Relaxed structures from a DFT study of one Sn atom on free-standing pristine monolayer 1H-NbS2

They can include metastable forms and reference structures, such as a clean host or a free molecule. Learned potentials proposed many of the starting structures, and made any amorphous part.

A slab (Nb16S32Sn), relaxed in rev-vdW-DF2:
49
Lattice="13.3287 0 0 -6.6643 11.543 0 0 0 17" pbc="T T F"
S 1.661 0.972 6.143
S 4.999 0.967 6.067
S 8.322 0.975 6.107
S 11.656 0.966 6.061
S 0.005 3.843 6.087
S 3.323 3.845 6.098
S 6.667 3.845 6.096
S 9.981 3.848 6.105
S -1.675 6.741 6.1
S 1.667 6.733 6.055
S 4.995 6.742 6.097
S 8.326 6.729 6.066
S -3.331 9.619 6.136
S -0.011 9.623 6.1
S 3.339 9.62 6.086
S 6.653 9.618 6.142
Nb -1.66 4.789 7.645
Nb 1.658 4.834 7.648
Nb 5.011 4.801 7.649
Nb 0.036 7.675 7.645
Nb 3.307 7.691 7.646
Nb 1.686 10.585 7.647
Nb -0.066 1.921 7.655
Nb 3.393 1.918 7.657
Nb 6.634 1.919 7.663
Nb 10.03 1.905 7.661
Nb 8.319 4.836 7.662
Nb 6.701 7.645 7.656
Nb -3.371 7.65 7.654
Nb -4.998 10.58 7.66
Nb -1.647 10.636 7.655
Nb 4.969 10.641 7.654
S 1.662 1.016 9.236
S 8.325 0.971 9.211
S 6.665 3.847 9.223
S 9.985 3.848 9.21
S 0 3.851 9.216
S 3.326 3.854 9.208
S -1.667 6.733 9.2
S 1.666 6.735 9.239
S 4.989 6.734 9.206
S -3.287 9.592 9.238
S 0 9.62 9.202
S 3.33 9.619 9.216
S 6.615 9.594 9.235
S 5.011 0.973 9.262
S 11.646 0.972 9.263
S 8.328 6.715 9.261
Sn -5.004 10.583 10.945

A slab (Nb16S32Sn), relaxed in rev-vdW-DF2:
49
Lattice="13.3287 0 0 -6.6643 11.543 0 0 0 17" pbc="T T F"
S 6.663 3.848 6.04
S -0.009 3.864 6.046
S -3.321 9.611 6.038
S 3.313 9.617 6.046
S 1.673 0.975 6.114
S 5.01 0.964 6.067
S 8.308 0.969 6.079
S 11.639 0.975 6.106
S 3.335 3.86 6.083
S 9.979 3.861 6.079
S -1.68 6.735 6.077
S 1.66 6.736 6.074
S 4.988 6.724 6.083
S 8.334 6.721 6.067
S -0.009 9.629 6.077
S 6.656 9.604 6.114
Nb 3.396 1.937 7.636
Nb -0.008 1.974 7.606
Nb 6.651 1.97 7.642
Nb 9.949 1.95 7.637
Nb -1.664 4.794 7.632
Nb 1.656 4.794 7.63
Nb 5.05 4.779 7.642
Nb 8.282 4.797 7.643
Nb 6.684 7.632 7.636
Nb -3.354 7.714 7.633
Nb -0.003 7.696 7.63
Nb 3.34 7.71 7.63
Nb -4.941 10.547 7.606
Nb -1.695 10.589 7.633
Nb 1.681 10.587 7.632
Nb 4.95 10.562 7.606
S 1.663 0.962 9.194
S 5.014 0.961 9.212
S 8.308 0.966 9.2
S 11.656 0.965 9.205
S 6.662 3.848 9.248
S -0.006 3.851 9.212
S 3.333 3.862 9.194
S 9.981 3.863 9.2
S -1.68 6.733 9.189
S 1.664 6.734 9.189
S 4.985 6.724 9.195
S 8.338 6.719 9.213
S -3.332 9.618 9.222
S -0.007 9.629 9.188
S 3.326 9.622 9.212
S 6.661 9.62 9.194
Sn -6.659 11.539 10.962

A slab (Nb16S32Sn), relaxed in rev-vdW-DF2:
49
Lattice="13.3287 0 0 -6.6643 11.543 0 0 0 17" pbc="T T F"
S 1.696 0.943 6.146
S 5.031 0.94 6.069
S 8.359 0.949 6.096
S 11.691 0.943 6.128
S 0.03 3.831 6.124
S 3.366 3.837 6.073
S 6.704 3.836 6.067
S 10.014 3.838 6.073
S -1.641 6.714 6.096
S 1.693 6.708 6.079
S 5.035 6.711 6.1
S 8.36 6.704 6.07
S -3.297 9.602 6.065
S 0.022 9.608 6.066
S 3.366 9.609 6.075
S 6.691 9.595 6.072
Nb 3.42 1.941 7.645
Nb 6.67 1.937 7.639
Nb 10.021 1.954 7.648
Nb -1.677 4.771 7.648
Nb 1.742 4.785 7.645
Nb 5.049 4.758 7.649
Nb -3.339 7.689 7.639
Nb 0.043 7.689 7.636
Nb 3.369 7.679 7.636
Nb 6.732 7.68 7.648
Nb -4.967 10.494 7.645
Nb 1.696 10.545 7.637
Nb 5.055 10.521 7.645
Nb -1.644 10.565 7.64
Nb 0.018 1.916 7.662
Nb 8.352 4.794 7.653
S 1.747 0.915 9.216
S 5.042 0.939 9.216
S 8.349 0.945 9.189
S 11.642 0.912 9.24
S 3.378 3.841 9.231
S 6.701 3.834 9.23
S 10.004 3.844 9.237
S 0.032 3.893 9.244
S -1.643 6.724 9.188
S 1.7 6.719 9.202
S 5.033 6.713 9.193
S 8.361 6.707 9.226
S -3.291 9.593 9.22
S 0.024 9.606 9.211
S 3.361 9.598 9.207
S 6.693 9.583 9.232
Sn 0.047 1.895 10.935

A slab (Nb16S32Sn), relaxed in rev-vdW-DF2:
49
Lattice="13.3287 0 0 -6.6643 11.543 0 0 0 17" pbc="T T F"
S 3.33 8.963 6.123
S 5.146 6.596 7.018
S 1.517 6.66 7.078
S 3.345 3.765 7.156
S 6.728 3.759 7.158
S 8.381 6.729 7.195
S -1.651 6.753 7.211
S 5.043 0.925 7.276
S 0.016 3.815 7.271
S 10.042 3.841 7.257
S -3.382 9.667 7.303
S 8.569 0.681 7.414
S 1.612 0.926 7.375
S 11.663 1.146 7.419
S 0.102 9.689 7.428
S 6.385 9.679 7.5
Nb 3.858 10.574 7.6
Nb 3.377 7.58 8.327
Nb 1.731 4.787 8.735
Nb 5.022 4.753 8.666
Nb 6.708 7.637 8.727
Nb 3.364 1.94 8.808
Nb 6.759 1.928 8.79
Nb 8.347 4.771 8.752
Nb -1.626 4.861 8.807
Nb -3.3 7.694 8.798
Nb -0.026 7.7 8.793
Nb -1.683 10.585 8.871
Nb 0.1 2.027 8.977
Nb 9.99 2.11 8.968
Nb -4.962 10.58 8.961
Nb 1.371 10.76 9.384
S 3.4 9.583 9.797
Sn 5.65 10.998 9.982
S 4.931 6.754 10.13
S 1.801 6.816 10.167
S 3.398 3.893 10.315
S 6.646 3.875 10.302
S 8.363 6.695 10.318
S 5.055 0.992 10.365
S 0.083 4.019 10.406
S 9.994 4.037 10.427
S -1.639 6.748 10.379
S -3.298 9.595 10.438
S 1.773 1.007 10.5
S 8.347 1.168 10.649
S -0.159 9.478 10.607
S 6.983 9.187 10.758
S 11.605 1.546 10.877

A slab (Nb16S32Sn), relaxed in rev-vdW-DF2:
49
Lattice="13.3287 0 0 -6.6643 11.543 0 0 0 17" pbc="T T F"
Sn -6.657 11.538 6.038
S 1.666 0.962 7.805
S 5.018 0.96 7.786
S 8.312 0.966 7.799
S 11.659 0.964 7.795
S -0.002 3.85 7.788
S 6.666 3.847 7.75
S 3.337 3.861 7.805
S 9.984 3.862 7.799
S -1.676 6.732 7.811
S 1.667 6.734 7.812
S 4.989 6.723 7.805
S 8.342 6.718 7.786
S -3.328 9.617 7.776
S -0.004 9.629 7.811
S 3.329 9.621 7.788
S 6.665 9.619 7.805
Nb 3.4 1.935 9.363
Nb -0.005 1.973 9.394
Nb 6.654 1.97 9.357
Nb 9.952 1.95 9.364
Nb -1.662 4.793 9.368
Nb 1.661 4.793 9.37
Nb 5.055 4.778 9.357
Nb 8.285 4.796 9.357
Nb 6.688 7.631 9.362
Nb -3.352 7.715 9.367
Nb 0 7.696 9.37
Nb 3.344 7.709 9.37
Nb -4.937 10.546 9.392
Nb -1.693 10.588 9.367
Nb 1.683 10.586 9.368
Nb 4.954 10.561 9.393
S 1.678 0.974 10.885
S 5.014 0.963 10.932
S 8.311 0.968 10.921
S 11.643 0.974 10.893
S 3.339 3.858 10.916
S 9.981 3.862 10.921
S -1.677 6.735 10.923
S 1.663 6.736 10.925
S 4.992 6.723 10.916
S 8.338 6.72 10.932
S -0.006 9.628 10.923
S 6.66 9.603 10.885
S 6.667 3.847 10.96
S -0.006 3.864 10.953
S -3.317 9.611 10.962
S 3.315 9.617 10.953

A slab (Nb16S32Sn), relaxed in rev-vdW-DF2:
49
Lattice="13.3287 0 0 -6.6643 11.543 0 0 0 17" pbc="T T F"
S 1.696 0.984 6.066
S 5.02 0.992 6.105
S 8.355 0.982 6.061
S 11.688 0.988 6.142
S 0.022 3.863 6.096
S 3.364 3.865 6.095
S 6.678 3.866 6.104
S 10.031 3.859 6.084
S -1.634 6.748 6.055
S 5.023 6.747 6.067
S 1.694 6.759 6.099
S 8.351 6.758 6.099
S -3.313 9.64 6.097
S 0.037 9.635 6.085
S 3.351 9.635 6.141
S 6.694 9.636 6.134
Nb -1.645 4.849 7.646
Nb 1.706 4.819 7.649
Nb 8.368 4.804 7.644
Nb -3.265 7.692 7.643
Nb 0.005 7.708 7.647
Nb -1.615 10.601 7.644
Nb 0.09 1.936 7.656
Nb 3.333 1.938 7.66
Nb 6.728 1.923 7.659
Nb 9.961 1.938 7.654
Nb 5.017 4.853 7.661
Nb 3.396 7.664 7.658
Nb 6.657 7.669 7.653
Nb 5.028 10.597 7.661
Nb -4.949 10.651 7.652
Nb 1.666 10.656 7.655
S 5.022 0.988 9.207
S 11.689 1.034 9.235
S 0.024 3.872 9.208
S 3.362 3.865 9.222
S 6.683 3.866 9.209
S 10.026 3.868 9.216
S -1.637 6.749 9.238
S 8.36 6.749 9.198
S 1.687 6.752 9.208
S -3.302 9.637 9.199
S 0.027 9.635 9.216
S 3.312 9.612 9.237
S 6.74 9.61 9.237
S 1.71 0.989 9.258
S 8.343 0.989 9.262
S 5.026 6.733 9.259
Sn 5.025 10.601 10.945
